Relaxed structures: amorphous Al51Si49 oxynitride with 25% N

A learned potential made each cell by melting and quenching, and DFT then relaxed it at 0 K.

A cell of the glass, with its volume free (Al19N15O44Si19), relaxed in r2SCAN+rVV10:
97
Lattice="10.3642 0 0 0 10.3642 0 0 0 10.3642" pbc="T T T"
O 9.706 10.135 0.195
N 7.73 1.775 0.344
N 1.863 9.169 0.38
Si 8.2 0.203 0.6
O 4.006 0.624 0.551
Si 5.155 4.736 0.722
O 2.084 2.968 0.859
Al 8.381 7.06 0.882
O 4.556 8.551 0.894
Si 0.382 9.382 1.224
Si 3.316 9.691 1.195
O 0.531 5.315 1.272
Al 9.47 4.187 1.415
O 3.972 5.553 1.583
O 8.511 5.597 1.836
O 6.911 7.388 1.784
N 9.832 7.929 1.769
Al 6.164 8.981 1.772
Al 7.441 2.597 1.993
N 6.197 4.216 2.062
O 7.867 10.035 2.127
O 1.98 7.056 2.281
Si 0.426 6.611 2.381
O 3.945 2.651 2.546
Si 2.348 2.973 2.497
N 9.057 3.012 2.694
O 3.055 9.942 2.748
O 0.18 10.139 2.698
Si 2.928 5.847 2.781
Al 7.069 5.757 2.967
O 2.103 4.451 3.063
Si 5.264 3.318 3.235
Al 9.036 9.152 3.248
O 6.328 2.006 3.287
O 1.668 1.858 3.416
N 5.73 9.436 3.51
O 0.16 6.264 3.983
Al 2.923 0.641 4.128
N 5.857 6.542 4.156
O 7.974 8.044 4.189
O 3.317 6.273 4.265
Al 5.943 0.624 4.416
Al 0.291 0.692 4.443
Al 9.029 3.579 4.387
O 7.912 4.978 4.414
Si 6.306 8.128 4.372
N 4.915 4.064 4.685
O 4.379 1.342 4.93
O 9.375 9.835 4.878
Si 4.666 5.717 4.98
O 9.703 2.073 5.224
N 1.753 0.348 5.45
O 1.278 8.159 5.475
Si 0.512 6.761 5.585
O 7.058 0.812 5.756
Al 4.493 2.828 5.968
O 6.335 8.391 6.006
Al 8.405 8.74 5.982
Al 8.177 5.582 6.09
O 9.248 4.146 6.21
O 3.657 8.981 6.318
Si 2.073 9.336 6.314
N 9.339 7.013 6.379
O 1.426 5.797 6.489
O 4.347 6.204 6.585
O 3.095 3.576 6.68
Si 9.621 2.648 6.79
Al 4.854 7.957 6.95
O 5.795 2.7 7.079
Si 6.877 1.531 7.21
O 7.031 5.705 7.397
O 0.686 2.614 7.463
Al 2.748 5.831 7.62
N 8.29 9.008 7.833
N 8.41 2.109 7.862
Si 2.174 3.025 7.862
O 1.57 9.33 7.887
Al 9.276 7.535 8.231
O 6.26 0.441 8.258
O 5.603 8.294 8.559
Si 6.887 9.369 8.627
O 2.82 1.894 8.75
O 2.076 4.467 8.787
N 3.054 7.228 8.862
Si 6.989 5.545 8.997
O 0.334 7.495 9.225
Si 1.745 8.31 9.156
Si 8.424 2.818 9.488
O 7.336 4.046 9.456
O 8.233 6.625 9.506
Al 4.596 7.41 9.828
N 5.648 5.923 9.964
N 9.818 3.546 10.082
Al 3.545 2.137 10.285
O 4.631 3.447 10.328
Al 1.107 4.195 10.256
O 7.116 9.431 10.314

A cell of the glass, with its volume free (Al19N15O44Si19), relaxed in r2SCAN+rVV10:
97
Lattice="10.4271 0 0 0 10.4271 0 0 0 10.4271" pbc="T T T"
Al 3.488 5.507 0.049
Al 8.511 8.151 0.009
O 5.507 2.12 0.063
N 2.653 7.177 0.114
Al 0.918 6.917 0.703
N 0.066 0.668 0.815
O 10.23 8.379 0.755
O 7.506 9.389 0.85
O 2.528 4.158 0.929
O 5.013 4.924 0.854
O 2.21 9.644 0.927
O 9.614 3.516 1.008
Al 6.097 6.315 1.094
Al 3.622 8.602 1.078
Al 5.459 3.29 1.313
O 4.835 10.151 1.276
O 5.074 7.623 1.466
Si 0.694 9.705 1.459
Si 6.368 9.883 1.872
Al 0.061 2.002 1.953
O 4.134 2.564 2.239
Si 8.615 3.566 2.285
O 6.881 3.702 2.333
O 0.656 6.208 2.257
Si 2.74 3.527 2.462
O 1.49 2.594 2.71
N 6.451 0.884 2.819
O 3.322 8.128 2.896
N 9.022 2.122 3.021
O 6.148 6.11 3.025
N 8.688 5.063 3.057
O 6.431 8.709 3.218
N 0.955 9.621 3.162
Al 4.708 1.303 3.372
Si 9.959 6.159 3.404
Al 4.977 7.517 3.402
O 3.249 4.486 3.632
Si 7.101 4.947 3.611
Si 7.887 1.107 3.7
N 9.22 7.664 3.655
Si 2.505 9.261 3.763
N 3.614 0.041 4.043
O 8.533 9.991 3.972
Si 7.805 8.426 4.141
Al 10.169 9.102 4.34
O 0.212 5.561 4.744
O 4.163 2.247 4.957
O 6.869 4.397 5.047
O 7.486 1.629 5.152
O 2.2 8.488 5.189
Al 3.438 3.914 5.329
N 4.8 7.427 5.336
Si 3.578 0.789 5.575
O 2.644 5.979 5.74
N 7.506 7.973 5.714
Si 1.202 5.21 5.944
O 1.799 3.725 6.002
Si 3.211 7.475 5.972
O 10.136 9.351 6.087
O 2.159 0.803 6.277
O 4.825 0.194 6.444
O 4.659 4.305 6.548
Si 6.103 7.412 6.479
Si 8.148 1.391 6.621
O 9.729 1.598 6.669
Al 6.49 4.159 6.74
Al 0.572 0.371 6.87
Al 8.678 8.759 7.006
O 0.566 5.922 7.241
N 7.665 10.32 7.242
O 7.145 2.524 7.344
N 6.463 5.985 7.451
Si 5.996 10.14 7.456
O 3.007 7.812 7.56
O 5.785 8.538 7.685
Al 4.697 5.024 8.17
Si 10.005 6.071 8.486
N 8.896 7.52 8.464
O 0.707 10.271 8.485
N 8.794 4.856 8.58
O 5.682 0.769 8.728
O 5.886 3.84 8.737
Si 7.639 6.15 8.767
O 3.196 4.458 8.997
Si 6.502 2.336 9.063
Si 3.494 7.772 9.097
O 4.554 6.493 9.192
O 0.615 2.73 9.388
Al 9.353 3.401 9.621
O 4.014 9.219 9.617
Al 1.056 0.911 9.741
O 7.971 2.319 9.729
Al 2.264 3.222 9.758
O 2.839 1.524 9.862
O 0.387 5.916 9.851
Al 4.394 0.577 10.087
N 7.443 6.611 10.412

A cell of the glass, with its volume free (Al19N15O44Si19), relaxed in r2SCAN+rVV10:
97
Lattice="10.3817 0 0 0 10.3817 0 0 0 10.3817" pbc="T T T"
O 0.886 1.945 0.116
Al 9.722 1.082 0.214
O 6.098 3.093 0.196
O 4.731 5.308 0.234
Si 9.27 8.73 0.583
O 2.379 7.661 0.683
Al 2.508 1.613 0.843
O 3.499 3.17 0.851
Al 2.035 5.997 1.147
O 8.934 6.181 1.139
N 0.299 9.378 1.247
N 5.947 7.041 1.528
O 9.945 3.862 1.604
O 2.862 10.104 1.625
O 5.818 9.651 1.749
Si 1.806 8.843 1.756
O 9.397 1.218 1.937
N 8.323 8.763 1.999
Al 5.778 2.64 2.082
Al 4.957 5.618 2.137
Si 9.689 5.349 2.283
Si 6.691 8.399 2.283
O 3.234 5.704 2.385
O 1.716 1.967 2.474
O 0.841 5.899 2.499
Al 4.408 10.206 2.478
O 4.368 1.576 2.578
Al 0.016 2.477 2.709
Al 9.551 9.998 2.725
O 6.97 1.815 3.022
N 5.63 4.218 2.976
N 1.78 8.576 3.488
Al 2.997 2.14 3.641
O 8.849 5.512 3.638
Al 2.197 5.061 3.764
O 6.499 8.127 3.927
O 9.128 2.826 4.076
O 0.895 3.747 4.056
O 3.372 3.77 4.089
O 4.456 9.643 4.175
N 10.292 0.114 4.3
Si 7.59 2.249 4.421
Si 5.057 3.83 4.534
Si 1.489 9.964 4.565
O 2.647 0.81 4.791
Si 1.434 7.583 4.95
O 6.882 3.569 5.117
N 2.469 6.257 5.112
O 10.205 7.172 5.095
Si 5.417 8.572 5.051
O 4.821 2.247 5.167
Si 10.206 3.379 5.248
Si 9.093 6.002 5.197
O 7.793 1.051 5.452
Al 4.43 0.569 5.603
Al 9.397 0.532 5.883
O 9.792 4.738 5.98
O 7.712 6.151 6.013
N 1.638 8.973 5.972
N 4.828 4.734 6.055
N 4.856 7.483 6.212
O 5.679 9.782 6.182
N 10.347 2.107 6.299
Si 3.725 6.188 6.328
Al 6.718 4.764 6.47
O 2.482 3.176 6.702
Al 4.228 3.09 6.955
O 4.282 1.298 7.322
Si 1.26 2.266 7.333
N 9.628 9.703 7.31
Si 0.961 9.496 7.482
Al 5.425 8.612 7.672
N 1.712 0.686 7.834
O 6.776 3.774 7.896
N 2.948 6.196 7.869
O 7.05 8.907 8.233
O 3.817 9.343 8.191
Si 3.317 0.503 8.416
O 0.924 3.452 8.454
Al 2.272 4.663 8.541
Si 8.6 9.095 8.506
O 3.958 3.699 8.692
O 1.392 8.531 8.687
Al 2.967 7.777 8.872
Al 7.636 3.486 9.34
O 4.863 7.576 9.255
O 9.072 4.755 9.409
N 9.124 7.749 9.542
O 7.002 6.057 9.58
O 8.915 2.411 9.788
O 3.531 1.031 9.885
Si 8.59 6.213 9.929
O 8.831 10.071 9.92
Al 0.076 3.6 10.06
Si 4.568 3.693 10.19
O 1.509 4.98 10.209
Si 5.682 6.675 10.293

A cell of the glass, with its volume free (Al19N15O44Si19), relaxed in r2SCAN+rVV10:
97
Lattice="10.3396 0 0 0 10.3396 0 0 0 10.3396" pbc="T T T"
O 7.658 2.851 0.088
N 7.488 8.185 0.111
O 9.893 9.437 0.057
Si 8.22 9.699 0.075
Al 4.939 4.494 0.196
O 3.91 0.245 0.763
O 9.376 4.568 0.796
N 6.59 5.574 0.834
O 2.461 2.537 0.855
O 5.291 2.877 0.852
Al 2.453 6.225 0.938
O 2.342 8.144 1.001
O 7.601 0.401 1.116
Al 9.36 2.737 1.144
Si 6.372 7.36 1.057
O 4.917 8.078 1.195
O 10.06 7.165 1.315
Al 6.758 1.94 1.448
Si 3.678 9.119 1.364
O 3.965 5.329 1.496
Al 0.577 8.683 1.487
Al 4.047 1.838 1.597
Si 10.079 5.679 1.923
N 1.347 5.185 1.99
O 0.666 0.023 2.092
Al 1.864 3.506 2.298
O 8.134 2.553 2.475
O 5.512 1.332 2.627
O 0.423 2.484 2.586
O 6.925 7.342 2.655
Al 7.199 5.444 2.775
O 3.425 9.509 2.931
O 3.451 3.045 2.977
Al 4.257 4.689 3.197
N 8.984 5.492 3.246
Si 0.544 0.979 3.357
O 1.09 8.312 3.352
N 6.007 4.467 3.751
Si 6.437 8.189 4.024
O 6.58 9.795 3.957
Si 5.716 0.8 4.138
O 4.909 7.734 4.054
Si 2.321 9.354 4.072
Al 8.444 2.268 4.184
O 9.543 0.898 4.304
N 1.659 0.525 4.629
N 3.494 5.565 4.609
O 6.732 2.036 4.814
Si 9.561 5.087 4.817
Si 0.995 7.444 4.816
O 4.349 0.72 4.907
N 0.825 5.758 4.878
O 9.245 3.51 5.036
O 1.979 3.284 5.183
Si 5.971 3.608 5.204
Si 3.908 7.104 5.163
O 7.319 7.618 5.172
N 2.527 8.133 5.264
Al 3.07 1.878 5.422
Si 2.197 4.861 5.46
O 10.13 8.297 5.508
O 4.572 3.118 5.89
Al 10.197 0.237 6.067
Al 8.709 7.53 6.144
O 8.427 10.255 6.248
N 8.95 5.754 6.277
O 6.745 4.223 6.469
O 4.708 7.241 6.548
O 2.397 5.246 7.027
O 3.197 1.476 7.2
O 10.313 1.706 7.193
Si 8.062 4.752 7.24
O 6.022 9.455 7.374
Si 7.608 9.747 7.501
O 0.757 9.802 7.502
Al 4.564 2.659 7.712
O 8.187 8.162 7.721
Si 4.864 8.305 7.758
Al 2.459 10.335 7.871
O 6.063 1.943 8.112
N 8.696 3.515 8.219
O 3.534 9.056 8.151
Si 10.247 2.873 8.303
Si 2.646 4.748 8.56
O 7.621 5.635 8.626
N 1.46 3.47 8.746
Al 7.596 2.038 8.796
N 8.244 0.242 8.868
N 4.168 4.05 8.893
Al 7.203 7.304 8.901
O 5.485 7.359 8.903
Al 10.32 0.217 9.015
O 1.843 0.649 9.4
O 2.358 5.957 9.585
Si 1.584 2.187 9.889
N 10.194 1.995 9.959
Al 7.918 4.647 10.106
